Relaxed structures from a DFT study of gaseous CoCl(CO)2; name: dicarbonylchlorocobalt

They can include metastable forms and fragments. An ion may have rearranged or come apart. Learned potentials proposed many of the starting structures.

The neutral form of CoCl(CO)2 (2 C, 1 Cl, 1 Co and 2 O atoms, triplet), relaxed in ωB97X-D3(BJ):
6
pbc="F F F"
Co 0.167 -0.654 0.011
Cl 0.706 -2.732 0.035
C -1.531 0.154 0.245
O -2.554 0.612 0.387
C 1.268 0.866 -0.257
O 1.944 1.755 -0.421

The cation of CoCl(CO)2 (2 C, 1 Cl, 1 Co and 2 O atoms, charge +1, quartet), relaxed in ωB97X-D3(BJ):
6
pbc="F F F"
Co 0.09 -0.556 -0.313
Cl 0.687 -2.415 0.375
C -1.839 0.059 0.183
O -2.874 0.316 0.5
C 1.55 0.93 -0.377
O 2.386 1.666 -0.368

The anion of CoCl(CO)2 (2 C, 1 Cl, 1 Co and 2 O atoms, charge -1, doublet), relaxed in ωB97X-D3(BJ):
6
pbc="F F F"
Co 0.178 -0.672 0.011
Cl 0.747 -2.809 0.041
C -1.378 0.137 0.205
O -2.358 0.744 0.321
C 1.131 0.795 -0.218
O 1.681 1.805 -0.36
